Relaxed structures from a DFT study of these cases:
- rutile TiO2 with 3 Te for Ti in 8 formula units; one quasi-random cell, stress-free
- anatase TiO2 with 3 Te for Ti in 8 formula units; one quasi-random cell, stress-free
- α-PbO2-type TiO2 with 3 Te for Ti in 8 formula units; one quasi-random cell, stress-free
- brookite TiO2 with 3 Te for Ti in 8 formula units; one quasi-random cell, stress-free

They can include metastable forms, forms that only their symmetry keeps from distorting, and reference structures, such as a clean host or a free molecule. Many lattices were held, and may come from another functional. Learned potentials proposed many of the starting structures, and made any amorphous part.

A crystal, started in the rutile structure (16 O, 3 Te and 5 Ti atoms), loosely relaxed in PBEsol with the lattice free:
24
Lattice="5.0954 5.0453 -0.0359 4.7264 -4.6758 -0.0212 -4.874 -0.1752 -6.1641" pbc="T T T"
O -1.76 -1.83 -6.146
O -3.03 1.469 -6.108
Ti -0.04 4.555 -6.149
O 1.273 -0.759 -4.882
O 4.119 1.052 -4.708
O 1.029 3.964 -4.661
Ti 2.467 -2.259 -4.649
Te 2.448 2.398 -4.642
O -0.715 1.261 -4.427
O 1.4 -3.265 -3.251
Ti 5.215 0.503 -3.239
O 3.256 3.345 -3.17
O 3.065 -1.433 -2.976
Te 0.004 0.076 -2.984
O 1.419 1.381 -2.655
O 4.031 1.181 -1.933
O 5.858 -0.746 -1.743
Ti 2.321 -2.29 -1.585
O 3.73 -3.838 -1.465
Ti 2.503 2.355 -1.498
O 0.898 -0.972 -1.249
O 6.318 1.564 -0.446
Te 5.019 0.188 -0.201
O 3.592 3.423 -0.056

A crystal, started in the rutile structure (Ti5Te3O16), relaxed in PBEsol with the lattice free:
{"group": "C2", "cell": {"a": 14.045, "b": 7.083, "c": 6.641, "beta": 117.95}, "sites": [["O", "4c", 0.0001, 0.8784, 0.6821], ["O", "4c", 0.0157, 0.4186, 0.2245], ["O", "4c", 0.1172, 0.185, 0.623], ["O", "4c", 0.1219, 0.0154, 0.1335], ["O", "4c", 0.1313, 0.5352, 0.6498], ["O", "4c", 0.1582, 0.6487, 0.1567], ["O", "4c", 0.2238, 0.8778, 0.9244], ["O", "4c", 0.2384, 0.8705, 0.5424], ["Te", "2a", 0, 0.8391, 0], ["Te", "4c", 0.1361, 0.3804, 0.143], ["Ti", "2b", 0, 0.4011, 0.5], ["Ti", "4c", 0.1198, 0.9281, 0.6229], ["Ti", "4c", 0.2472, 0.3727, 0.7561]]}

A crystal, started in the rutile structure (Ti5Te3O16), relaxed in r2SCAN+rVV10 with the lattice free:
{"group": "C2", "cell": {"a": 14.083, "b": 7.045, "c": 6.635, "beta": 117.72}, "sites": [["O", "4c", 0.0001, 0.8783, 0.6828], ["O", "4c", 0.0215, 0.4202, 0.2325], ["O", "4c", 0.117, 0.185, 0.6249], ["O", "4c", 0.1203, 0.0129, 0.1347], ["O", "4c", 0.1314, 0.538, 0.6554], ["O", "4c", 0.161, 0.6473, 0.1609], ["O", "4c", 0.2219, 0.8781, 0.9237], ["O", "4c", 0.2404, 0.8679, 0.5449], ["Te", "2a", 0, 0.8406, 0], ["Te", "4c", 0.1369, 0.3826, 0.1485], ["Ti", "2b", 0, 0.4031, 0.5], ["Ti", "4c", 0.1194, 0.926, 0.6243], ["Ti", "4c", 0.2468, 0.3727, 0.7589]]}

A crystal, started in the rutile structure (Ti5Te3O16), relaxed in LDA with the lattice free:
{"group": "C2", "cell": {"a": 13.955, "b": 6.877, "c": 6.583, "beta": 117.91}, "sites": [["O", "4c", 0.0004, 0.8752, 0.6832], ["O", "4c", 0.0147, 0.4187, 0.222], ["O", "4c", 0.1173, 0.1861, 0.6225], ["O", "4c", 0.1218, 0.0174, 0.1363], ["O", "4c", 0.1303, 0.5482, 0.6456], ["O", "4c", 0.1582, 0.6503, 0.1567], ["O", "4c", 0.225, 0.8793, 0.9284], ["O", "4c", 0.2393, 0.8681, 0.5439], ["Te", "2a", 0, 0.8335, 0], ["Te", "4c", 0.1353, 0.3743, 0.1375], ["Ti", "2b", 0, 0.4062, 0.5], ["Ti", "4c", 0.1202, 0.9191, 0.6235], ["Ti", "4c", 0.2457, 0.3742, 0.7503]]}

A crystal, started in the columbite structure (16 O, 3 Te and 5 Ti atoms), relaxed in PBEsol with the lattice free:
24
Lattice="0.1313 -0.0708 4.8952 5.0814 5.1215 0.0423 -5.8838 5.7921 -0.1975" pbc="T T T"
O -2.32 7.733 0.101
O -0.728 2.31 0.326
O 4.094 4.687 0.4
O -1.523 4.696 0.574
Ti -1.122 6.556 0.838
Ti 0.256 1.052 1.111
Te 1.458 8.57 1.13
Ti 2.766 3.618 1.295
O 0.173 7.349 1.836
O -4.542 4.943 1.872
O 1.564 2.138 2.065
O 1.888 5.077 2.116
O -2.118 6.266 2.475
O -2.096 8.999 2.657
O -0.666 0.711 2.763
O -2.543 2.771 2.837
Ti -3.162 7.378 3.328
Ti -0.566 9.904 3.536
Te 2.602 6.125 3.577
Te -0.152 3.951 4.114
O -4.459 6.281 4.26
O 0.351 5.865 4.382
O 0.309 8.667 4.411
O 1.676 3.516 4.67

A crystal, started in the columbite structure (16 O, 3 Te and 5 Ti atoms), loosely relaxed in r2SCAN+rVV10 with the lattice free:
24
Lattice="0.1326 -0.0607 4.8929 5.1193 5.1198 0.0531 -5.8901 5.7524 -0.1874" pbc="T T T"
O -2.322 7.679 0.124
O -0.701 2.289 0.321
O 4.126 4.667 0.42
O -1.411 4.663 0.654
Ti -1.075 6.535 0.845
Ti 0.271 1.049 1.12
Te 1.464 8.57 1.136
Ti 2.785 3.616 1.299
O 0.215 7.347 1.845
O -4.561 4.916 1.883
O 1.576 2.135 2.076
O 1.925 5.101 2.108
O -2.092 6.23 2.5
O -2.085 8.96 2.673
O -0.689 0.724 2.769
O -2.567 2.778 2.791
Ti -3.15 7.322 3.344
Te 2.629 6.152 3.544
Ti -0.562 9.862 3.567
Te -0.125 3.962 4.137
O -4.455 6.221 4.275
O 0.354 5.875 4.357
O 0.296 8.607 4.431
O 1.681 3.529 4.678

A crystal, started in the columbite structure (16 O, 3 Te and 5 Ti atoms), loosely relaxed in LDA with the lattice free:
24
Lattice="0.1387 -0.0158 4.8143 5.0641 4.9398 0.1046 -5.9337 5.6531 -0.1387" pbc="T T T"
O -2.474 7.499 0.184
O -0.736 2.274 0.32
O 4.045 4.533 0.461
O -1.468 4.688 0.531
Ti -1.009 6.536 0.754
Ti 0.231 0.993 1.115
Ti 2.672 3.471 1.306
Te 1.446 8.411 1.257
O 0.247 7.102 1.948
O -4.614 4.887 1.956
O 1.54 2.064 2.082
O 1.892 4.953 2.157
O -2.066 6.104 2.459
O -2.156 8.735 2.697
O -2.558 2.838 2.829
O 4.379 5.657 2.845
Ti -3.176 7.1 3.322
Te 2.549 5.98 3.638
Ti -0.702 9.595 3.63
Te -0.167 3.9 4
O 0.434 5.797 4.273
O -4.512 6.053 4.289
O 1.643 3.506 4.623
O 0.052 8.27 4.576

A crystal, started in the brookite structure (16 O, 3 Te and 5 Ti atoms), relaxed in PBEsol with the lattice free:
24
Lattice="-0.1197 0.0569 5.3103 -0.004 5.4624 0.061 -10.3391 0.0024 0.2184" pbc="T T T"
O -2.683 1.143 0.266
O -7.876 2.022 0.316
O -3.103 3.854 0.403
O -7.504 4.755 0.357
Te -1.564 5.075 0.673
O -9.901 0.735 0.947
Ti -4.018 2.403 0.974
O -5.624 3.431 1.147
O -0.084 3.276 1.601
O -5.245 0.697 1.895
Ti -8.799 1.95 2.01
Ti -6.664 4.734 2.142
O -1.821 5.05 2.56
O -3.384 2.269 2.688
O -7.926 0.535 2.866
O -7.617 3.239 2.981
Te -0.869 3.282 3.339
Te -4.224 0.645 3.542
O -9.921 1.738 3.661
O -5.7 4.555 3.813
O -9.919 4.453 4.328
O -5.271 1.861 4.637
Ti -8.96 0.485 4.764
Ti -6.741 3.307 4.796

A crystal, started in the brookite structure (16 O, 3 Te and 5 Ti atoms), loosely relaxed in r2SCAN+rVV10 with the lattice free:
24
Lattice="-0.1283 0.0538 5.2983 -0.0289 5.4313 0.0574 -10.4933 0.049 0.2308" pbc="T T T"
O -7.98 2.018 0.313
O -2.718 1.215 0.358
O -7.643 4.736 0.36
O -3.22 3.921 0.455
Te -1.687 5.102 0.638
O -10.008 0.74 0.947
Ti -4.131 2.445 1.015
O -5.738 3.447 1.146
O -10.511 3.274 1.798
O -5.351 0.732 1.903
Ti -8.961 1.954 1.981
Ti -6.826 4.734 2.147
O -1.76 5.028 2.513
O -3.559 2.328 2.73
O -8.041 0.552 2.878
O -7.729 3.244 2.982
Te -0.824 3.25 3.275
Te -4.358 0.666 3.535
O -10.053 1.747 3.661
O -5.819 4.568 3.815
O -10.053 4.416 4.306
O -5.381 1.844 4.647
Ti -9.08 0.493 4.743
Ti -6.861 3.295 4.79

A crystal, started in the brookite structure (16 O, 3 Te and 5 Ti atoms), loosely relaxed in LDA with the lattice free:
24
Lattice="-0.111 0.0632 5.2365 -0.0083 5.3979 0.0672 -10.1731 0.0109 0.2021" pbc="T T T"
O -2.578 1.189 0.218
O -7.781 2.011 0.299
O -7.374 4.718 0.347
O -3.102 3.867 0.399
Te -1.491 5.035 0.661
O -9.77 0.72 0.933
Ti -3.938 2.388 0.951
O -5.55 3.369 1.152
O -0.132 3.236 1.597
O -5.112 0.688 1.849
Ti -8.7 1.964 1.973
Ti -6.546 4.704 2.097
O -1.808 5.012 2.538
O -3.259 2.242 2.649
O -7.801 0.551 2.842
O -7.518 3.217 2.936
Te -0.926 3.227 3.339
Te -4.096 0.613 3.502
O -9.819 1.702 3.599
O -5.593 4.509 3.764
O -9.752 4.38 4.269
Ti -8.795 0.466 4.649
O -5.169 1.849 4.556
Ti -6.615 3.246 4.713
